Relaxed structures: I4/mmm MoSi2(001) on Fm-3m K2Te(110)

9 cells of MoSi2(001) on 2 of K2Te(110), with [1-30] along [1-1-2]; the film is strained by +3.8% and −2.1% in the plane and +0.2% along its normal. The learned potential PET-MAD placed the film on the substrate, for up to three pairs of terminations. DFT then relaxed up to 6 Å on each side of the interface, with the rest of the substrate held and the rest of the film rigid, and the same atoms of each slab alone.

The interface (28 K, 27 Mo, 54 Si and 14 Te atoms), relaxed in r2SCAN+rVV10:
123
Lattice="5.7496 8.1311 0 -5.7496 8.1311 0 0 0 43.2" pbc="T T F"
K -2.879 6.262 6.635
K 2.871 6.262 6.635
K -2.88 9.998 6.639
K 2.869 9.998 6.639
Te -0.005 8.13 6.705
Te 5.744 8.13 6.705
Te 2.869 4.066 9.376
Te 2.869 12.197 9.376
K -0.003 2.044 9.472
K -0.003 6.087 9.474
K -0.003 10.175 9.472
K -0.003 14.218 9.474
Te 0 0 12.299
K -2.875 6.098 12.299
K 2.875 6.098 12.299
Te 0 8.131 12.299
K -2.875 10.164 12.299
K 2.875 10.164 12.299
K 0 2.033 15.174
Te -2.875 4.066 15.174
Te 2.875 4.066 15.174
K 0 6.098 15.174
K 0 10.164 15.174
K 0 14.229 15.174
Te 0 0 18.049
K -2.875 6.098 18.049
K 2.875 6.098 18.049
Te 0 8.131 18.049
K -2.875 10.164 18.049
K 2.875 10.164 18.049
Te -2.85 4.053 20.843
Te -2.902 12.148 20.848
K 0.001 14.168 20.849
K 0.005 2.03 20.887
K -0.006 10.228 20.874
K 0.006 6.098 20.952
K 2.962 9.905 23.508
K 3.055 5.795 23.723
K -2.892 9.962 23.707
Te -0.042 16.122 23.73
K -2.895 5.731 23.838
Te 0.023 8.223 23.763
Si 4.562 8.203 26.414
Si 0.083 9.035 26.39
Si 2.61 11.006 26.429
Si -1.876 11.838 26.413
Si 1.302 1.903 26.545
Si -0.65 4.551 26.458
Si -2.5 7.346 26.546
Si 0.637 13.598 26.501
Si 1.925 6.412 26.552
Mo -0.915 2.331 27.694
Mo 1.636 4.155 27.721
Mo -2.844 5.059 27.725
Mo 4.177 5.956 27.687
Mo -0.285 6.829 27.705
Mo -4.754 7.737 27.713
Mo 2.292 8.676 27.675
Mo -2.182 9.575 27.673
Mo 0.358 11.353 27.67
Si 2.585 10.922 28.943
Si -1.875 11.823 28.944
Si 1.317 1.888 28.983
Si -0.608 4.581 28.971
Si 1.962 6.413 28.985
Si -2.505 7.309 28.988
Si 4.518 8.195 28.967
Si 0.052 9.104 28.96
Si 0.664 13.62 28.973
Si -0.927 2.334 30.271
Si 1.637 4.144 30.269
Si -2.837 5.039 30.273
Si 4.192 5.947 30.27
Si -0.28 6.852 30.273
Si -4.757 7.753 30.271
Si 2.274 8.668 30.263
Si -2.192 9.571 30.267
Si 0.355 11.364 30.262
Mo 1.315 1.884 31.566
Mo -0.601 4.594 31.566
Mo 1.954 6.401 31.566
Mo -2.518 7.305 31.566
Mo 4.509 8.208 31.566
Mo 0.037 9.112 31.566
Mo 2.593 10.918 31.566
Mo -1.879 11.822 31.566
Mo 0.676 13.629 31.566
Si -0.922 2.335 32.836
Si 1.633 4.142 32.836
Si -2.838 5.045 32.836
Si 4.189 5.949 32.836
Si -0.283 6.852 32.836
Si -4.755 7.756 32.836
Si 2.272 8.659 32.836
Si -2.2 9.562 32.836
Si 0.356 11.369 32.836
Si 1.316 1.883 34.136
Si -0.601 4.593 34.136
Si 1.954 6.4 34.136
Si -2.518 7.303 34.136
Si 4.51 8.207 34.136
Si 0.038 9.11 34.136
Si 2.593 10.917 34.136
Si -1.879 11.821 34.136
Si 0.677 13.628 34.136
Mo -0.922 2.334 35.389
Mo 1.634 4.141 35.389
Mo -2.838 5.045 35.389
Mo 4.189 5.948 35.389
Mo -0.283 6.852 35.389
Mo -4.755 7.755 35.389
Mo 2.272 8.659 35.389
Mo -2.199 9.562 35.389
Mo 0.356 11.369 35.389
Si 1.316 1.882 36.624
Si -0.6 4.592 36.624
Si 1.955 6.399 36.624
Si -2.517 7.303 36.624
Si 4.511 8.206 36.624
Si 0.039 9.11 36.624
Si 2.594 10.916 36.624
Si -1.878 11.82 36.624
Si 0.677 13.627 36.624

The strained slab of I4/mmm MoSi2(001) alone (27 Mo and 54 Si atoms), relaxed in r2SCAN+rVV10:
81
Lattice="5.7496 8.1311 0 -5.7496 8.1311 0 0 0 24" pbc="T T F"
Si -0.588 4.576 6.941
Si 1.968 6.383 6.941
Si -2.504 7.286 6.941
Si 4.523 8.19 6.941
Si 0.051 9.093 6.941
Si -4.421 9.996 6.941
Si 2.606 10.9 6.941
Si -1.866 11.803 6.941
Si 0.69 13.61 6.941
Mo -0.907 2.317 8.129
Mo 1.648 4.124 8.129
Mo -2.824 5.027 8.129
Mo -0.269 6.834 8.129
Mo -4.741 7.738 8.129
Mo 2.287 8.641 8.129
Mo -2.185 9.545 8.129
Mo 0.37 11.351 8.129
Mo -1.546 14.062 8.129
Si -0.588 4.576 9.414
Si 1.967 6.383 9.414
Si -2.505 7.286 9.414
Si 4.523 8.189 9.414
Si 0.051 9.093 9.414
Si -4.421 9.996 9.414
Si 2.606 10.9 9.414
Si -1.866 11.803 9.414
Si 0.69 13.61 9.414
Si -0.909 2.316 10.707
Si 1.647 4.123 10.707
Si -2.825 5.027 10.707
Si -0.27 6.834 10.707
Si -4.742 7.737 10.707
Si 2.286 8.64 10.707
Si -2.186 9.544 10.707
Si 0.369 11.351 10.707
Si -1.547 14.061 10.707
Mo -0.589 4.575 12.004
Mo 1.966 6.382 12.004
Mo -2.506 7.285 12.004
Mo 4.521 8.189 12.004
Mo 0.05 9.092 12.004
Mo -4.422 9.996 12.004
Mo 2.605 10.899 12.004
Mo -1.867 11.802 12.004
Mo 0.688 13.609 12.004
Si -0.91 2.315 13.273
Si 1.646 4.122 13.273
Si -2.826 5.026 13.273
Si -0.271 6.833 13.273
Si -4.743 7.736 13.273
Si 2.284 8.64 13.273
Si -2.187 9.543 13.273
Si 0.368 11.35 13.273
Si -1.549 14.06 13.273
Si -0.589 4.574 14.574
Si 1.967 6.38 14.574
Si -2.505 7.284 14.574
Si 4.522 8.187 14.574
Si 0.05 9.091 14.574
Si -4.422 9.994 14.574
Si 2.605 10.898 14.574
Si -1.867 11.801 14.574
Si 0.689 13.608 14.574
Mo -0.91 2.315 15.826
Mo 1.646 4.122 15.826
Mo -2.826 5.025 15.826
Mo -0.271 6.832 15.826
Mo -4.743 7.736 15.826
Mo 2.285 8.639 15.826
Mo -2.187 9.543 15.826
Mo 0.368 11.35 15.826
Mo -1.548 14.06 15.826
Si -0.588 4.573 17.061
Si 1.967 6.38 17.061
Si -2.505 7.283 17.061
Si 4.523 8.187 17.061
Si 0.051 9.09 17.061
Si -4.421 9.994 17.061
Si 2.606 10.897 17.061
Si -1.866 11.8 17.061
Si 0.69 13.607 17.061
